Relaxed structures: Pnma TiSi(210) on Fm-3m LaH2(111)

3 cells of TiSi(210) on 10 of LaH2(111), with [1-21] along [2-31]; the film is strained by −0.4% and −4.8% in the plane and +1.2% along its normal. The learned potential PET-MAD placed the film on the substrate, for up to three pairs of terminations. DFT then relaxed up to 6 Å on each side of the interface, with the rest of the substrate held and the rest of the film rigid, and the same atoms of each slab alone.

The interface (80 H, 40 La, 60 Si and 60 Ti atoms), relaxed in r2SCAN+rVV10:
240
Lattice="-1.9978 10.3811 0 -11.9871 -6.9207 0 0 0 38.4" pbc="T T F"
H -11.991 -4.614 7.235
H -7.995 -4.614 7.235
H -9.993 -1.154 7.235
H -5.997 -1.154 7.235
H -2.001 -1.154 7.235
H -11.991 2.307 7.235
H -7.995 2.306 7.235
H -3.999 2.307 7.235
H -5.997 5.767 7.235
H -2.001 5.767 7.235
La -9.991 -3.463 8.129
La -11.988 -0.002 8.129
La -7.993 -0.002 8.129
La -3.997 -0.002 8.129
La -9.99 3.458 8.129
La -5.995 3.458 8.129
La -1.999 3.458 8.129
La -7.993 6.918 8.129
La -3.997 6.918 8.129
La -1.999 10.379 8.129
H -9.999 -5.772 8.848
H -11.997 -2.311 8.848
H -8.001 -2.311 8.848
H -4.005 -2.311 8.848
H -9.999 1.149 8.848
H -6.003 1.149 8.848
H -2.007 1.149 8.848
H -8.001 4.609 8.848
H -4.005 4.609 8.848
H -2.007 8.07 8.848
H -9.99 -3.458 10.47
H -5.994 -3.458 10.47
H -11.988 0.002 10.47
H -7.992 0.002 10.47
H -3.996 0.002 10.47
H -0.001 0.002 10.47
H -9.99 3.462 10.47
H -5.994 3.462 10.47
H -1.998 3.462 10.47
H -3.996 6.923 10.47
La -11.985 -2.307 11.319
La -7.989 -2.307 11.319
La -9.987 1.153 11.319
La -5.991 1.153 11.319
La -1.996 1.153 11.319
La -11.985 4.613 11.319
La -7.989 4.613 11.319
La -3.994 4.613 11.319
La -5.991 8.074 11.319
La -1.996 8.074 11.319
H -11.987 -4.614 12.137
H -7.991 -4.614 12.137
H -9.989 -1.154 12.137
H -5.993 -1.153 12.137
H -1.998 -1.153 12.137
H -11.987 2.307 12.137
H -7.991 2.307 12.137
H -3.996 2.307 12.137
H -5.993 5.767 12.137
H -1.998 5.767 12.137
H -9.989 -5.767 13.768
H -11.987 -2.307 13.768
H -7.991 -2.307 13.768
H -3.996 -2.307 13.768
H -9.989 1.153 13.768
H -5.994 1.154 13.768
H -1.998 1.154 13.768
H -7.991 4.614 13.768
H -3.996 4.614 13.768
H -1.998 8.074 13.768
La -9.998 -1.199 14.53
La -7.987 2.288 14.51
La -5.991 5.768 14.527
La -2.003 5.775 14.54
La -11.982 -4.608 14.592
La -8.008 -4.607 14.608
La -6.015 -1.159 14.588
La -4.005 2.24 14.559
La -12.009 2.344 14.559
La -3.958 9.236 14.591
H -11.985 0.01 15.199
H -8.013 -0.026 15.311
H -2.004 3.445 15.295
H -5.996 3.46 15.261
H -4 -0.048 15.436
H -4.013 6.924 15.381
H -11.984 -6.896 15.467
H -9.985 -3.477 15.462
H -9.981 3.477 15.458
H -7.981 6.898 15.462
H -7.845 2.22 16.82
H -9.994 1.204 16.947
H -3.947 4.604 16.944
H -10.007 -1.187 16.99
H -6.096 -1.19 17.049
H -2.013 -1.124 17.034
H -3.964 2.145 17.015
H -12.052 2.472 16.97
H -5.944 5.71 16.99
H -1.936 5.775 16.975
H -8.1 -4.653 17.122
H -11.96 -4.64 17.111
H -7.973 4.567 17.197
H -5.97 8.004 17.255
La -12.035 0.123 17.592
La -8.069 0.026 17.743
La -5.948 3.423 17.677
La -2.013 3.472 17.725
La -3.917 6.905 17.843
La -10.035 -3.325 17.94
La -4.059 -0.114 17.941
La -0.118 -0.045 18.012
La -9.854 3.341 17.981
La -7.861 6.785 17.96
H -7.847 -2.371 18.684
H -12.024 -1.988 18.671
H -2.204 1.215 18.698
H -7.687 2.232 18.82
H -11.957 3.787 18.843
H -1.937 7.984 18.793
Si -4.182 9.02 20.222
Si -6.713 -0.185 20.322
Si -11.378 0.962 20.308
Si -6.45 4.71 20.293
Si -8.983 -4.608 20.384
Ti -7.468 -2.542 20.617
Ti -12.045 -1.492 20.565
Ti -2.521 1.173 20.632
Ti -7.236 2.313 20.622
Si -1.692 3.46 20.556
Ti -11.9 3.482 20.666
Ti -4.817 6.618 20.755
Si -2.642 5.51 20.921
Ti -1.861 7.868 20.912
Si -4.947 1.158 21.005
Si -9.965 -2.623 21.133
Si -0.342 -0.071 21.116
Si -9.63 2.285 21.089
Ti -4.301 3.578 21.142
Ti -11.574 -4.583 21.222
Ti -4.545 -1.334 21.227
Ti -9.182 -0.205 21.183
Si -7.363 6.675 21.162
Ti -8.943 4.694 21.254
Si -13.047 -0.861 22.809
Si -6.01 2.343 22.841
Si -8.376 -2.032 22.888
Ti -6.702 -0.084 22.945
Ti -11.36 1.058 22.927
Si -1.363 1.182 22.881
Si -10.68 3.482 22.887
Si -5.742 7.205 22.924
Ti -4.066 9.134 22.928
Ti -9.137 -4.431 23
Ti -1.814 3.668 23.049
Ti -6.496 4.798 22.966
Ti -10.931 -2.005 23.542
Ti -3.8 1.164 23.505
Ti -8.448 2.313 23.513
Ti -13.121 3.472 23.509
Ti -3.598 6.074 23.497
Ti -6.273 -3.162 23.573
Si -1.949 8.024 23.627
Si -11.547 -4.449 23.72
Si -4.623 -1.195 23.726
Si -9.275 -0.055 23.704
Si -4.225 3.633 23.678
Si -8.884 4.771 23.736
Si -7.995 -4.339 25.329
Si -12.649 -3.185 25.334
Si -2.947 -0.649 25.304
Si -7.613 0.504 25.305
Si -12.289 1.653 25.289
Si -5.329 4.89 25.302
Ti -1.303 1.287 25.444
Ti -5.965 2.441 25.444
Ti -10.626 3.594 25.444
Ti -8.413 -1.887 25.462
Ti -13.075 -0.733 25.462
Ti -5.749 7.341 25.462
Ti -10.397 -4.353 25.982
Ti -5.512 -0.607 25.998
Ti -10.174 0.546 25.998
Ti -3.072 3.721 25.982
Ti -7.733 4.875 25.982
Ti -2.848 8.62 25.998
Si -6.166 -3.052 26.126
Si -10.828 -1.898 26.126
Si -3.852 1.333 26.13
Si -8.514 2.486 26.13
Si -13.175 3.64 26.13
Si -3.502 6.176 26.126
Si -7.281 -1.814 27.739
Si -11.943 -0.66 27.739
Si -2.198 1.856 27.735
Si -6.86 3.009 27.735
Si -11.521 4.163 27.735
Si -4.617 7.414 27.739
Ti -7.883 -4.257 27.894
Ti -12.544 -3.104 27.894
Ti -3.036 -0.505 27.918
Ti -7.697 0.648 27.918
Ti -12.359 1.801 27.918
Ti -5.219 4.971 27.894
Ti -12.096 -6.179 28.481
Si -10.418 -4.24 28.542
Ti -9.683 -1.841 28.457
Si -5.478 -0.529 28.546
Si -10.139 0.625 28.546
Ti -4.77 1.895 28.481
Ti -9.432 3.049 28.481
Si -3.093 3.834 28.542
Si -7.754 4.988 28.542
Ti -2.357 6.233 28.457
Ti -7.019 7.387 28.457
Si -2.814 8.699 28.546
Ti -7.179 -1.783 30.243
Ti -11.841 -0.63 30.243
Ti -4.516 7.445 30.243
Ti -2.294 1.959 30.253
Ti -6.956 3.112 30.253
Ti -11.618 4.266 30.253
Si -8.877 -3.691 30.358
Si -1.812 -0.494 30.392
Si -6.473 0.659 30.392
Si -11.135 1.813 30.392
Si -1.552 4.383 30.358
Si -6.214 5.537 30.358
Ti -4.258 -0.539 30.725
Ti -8.92 0.614 30.725
Ti -13.582 1.768 30.725
Ti -11.409 -3.695 30.752
Ti -4.083 4.379 30.752
Ti -8.745 5.533 30.752
Si -12.016 -6.091 31.184
Si -5.07 -2.862 31.193
Si -9.732 -1.708 31.193
Si -4.69 1.983 31.184
Si -9.352 3.137 31.184
Si -2.406 6.366 31.193

The strained slab of Pnma TiSi(210) alone (60 Si and 60 Ti atoms), relaxed in r2SCAN+rVV10:
120
Lattice="-1.9978 10.3811 0 -11.9871 -6.9207 0 0 0 24" pbc="T T F"
Si -9.074 -4.61 6.54
Si -6.834 -0.218 6.54
Si -11.495 0.935 6.54
Si -1.748 3.464 6.539
Si -6.41 4.618 6.54
Si -4.17 9.01 6.54
Ti -7.419 -2.617 6.944
Ti -12.08 -1.463 6.944
Ti -4.755 6.611 6.944
Ti -2.594 1.148 6.965
Ti -7.255 2.302 6.966
Ti -11.917 3.455 6.965
Si -9.961 -2.619 7.328
Si -0.369 -0.053 7.281
Si -5.03 1.101 7.281
Si -9.692 2.254 7.281
Si -2.636 5.455 7.328
Si -7.297 6.608 7.328
Ti -11.644 -4.542 7.475
Ti -4.556 -1.356 7.459
Ti -9.217 -0.202 7.459
Ti -4.319 3.533 7.475
Ti -8.98 4.686 7.475
Ti -1.892 7.872 7.459
Si -1.361 1.143 9.143
Si -6.022 2.296 9.143
Si -10.684 3.45 9.143
Si -8.413 -2.064 9.156
Si -13.075 -0.91 9.156
Ti -6.732 -0.131 9.234
Ti -11.393 1.023 9.234
Si -5.749 7.164 9.156
Ti -4.068 9.097 9.234
Ti -9.161 -4.466 9.263
Ti -1.835 3.608 9.263
Ti -6.497 4.762 9.263
Ti -6.286 -3.2 9.811
Ti -10.948 -2.046 9.811
Ti -3.805 1.126 9.78
Ti -8.466 2.279 9.78
Ti -13.128 3.433 9.78
Ti -3.623 6.028 9.811
Si -11.557 -4.49 9.984
Si -4.64 -1.242 9.984
Si -9.301 -0.088 9.984
Si -4.231 3.585 9.984
Si -8.893 4.738 9.984
Si -1.976 7.986 9.984
Si -8.014 -4.388 11.589
Si -12.676 -3.235 11.589
Si -2.973 -0.699 11.581
Si -7.635 0.454 11.581
Si -12.296 1.608 11.581
Si -5.35 4.84 11.589
Ti -8.435 -1.939 11.739
Ti -13.097 -0.785 11.739
Ti -1.325 1.236 11.721
Ti -5.987 2.389 11.721
Ti -10.648 3.542 11.721
Ti -5.771 7.289 11.739
Ti -10.419 -4.405 12.258
Ti -5.534 -0.659 12.274
Ti -10.196 0.494 12.274
Ti -3.094 3.669 12.258
Ti -7.755 4.823 12.258
Ti -2.87 8.569 12.274
Si -6.189 -3.104 12.402
Si -10.85 -1.95 12.402
Si -3.874 1.281 12.407
Si -8.536 2.434 12.407
Si -13.198 3.588 12.407
Si -3.525 6.124 12.402
Si -7.303 -1.865 14.016
Si -11.965 -0.712 14.016
Si -2.22 1.804 14.011
Si -6.882 2.958 14.011
Si -11.543 4.111 14.011
Si -4.639 7.362 14.016
Ti -7.905 -4.309 14.171
Ti -12.567 -3.155 14.171
Ti -3.058 -0.557 14.195
Ti -7.72 0.596 14.195
Ti -12.381 1.75 14.195
Ti -5.241 4.919 14.171
Ti -9.705 -1.893 14.734
Ti -2.38 6.181 14.734
Ti -7.041 7.335 14.734
Ti -12.118 -6.231 14.758
Si -10.44 -4.292 14.819
Si -5.5 -0.581 14.823
Si -10.161 0.573 14.823
Ti -4.793 1.843 14.758
Ti -9.454 2.997 14.758
Si -3.115 3.782 14.819
Si -7.777 4.936 14.819
Si -2.836 8.647 14.823
Ti -7.202 -1.835 16.52
Ti -11.863 -0.681 16.52
Ti -2.317 1.907 16.53
Ti -6.978 3.06 16.53
Ti -11.64 4.214 16.53
Ti -4.538 7.393 16.52
Si -8.9 -3.743 16.635
Si -1.574 4.331 16.635
Si -6.236 5.485 16.635
Si -1.834 -0.546 16.669
Si -6.495 0.607 16.669
Si -11.157 1.761 16.669
Ti -11.431 -3.747 17.028
Ti -4.281 -0.591 17.001
Ti -8.942 0.562 17.001
Ti -13.604 1.716 17.001
Ti -4.105 4.327 17.028
Ti -8.767 5.481 17.028
Si -12.038 -6.143 17.461
Si -5.092 -2.914 17.47
Si -9.754 -1.76 17.47
Si -4.713 1.931 17.461
Si -9.374 3.085 17.461
Si -2.429 6.314 17.47
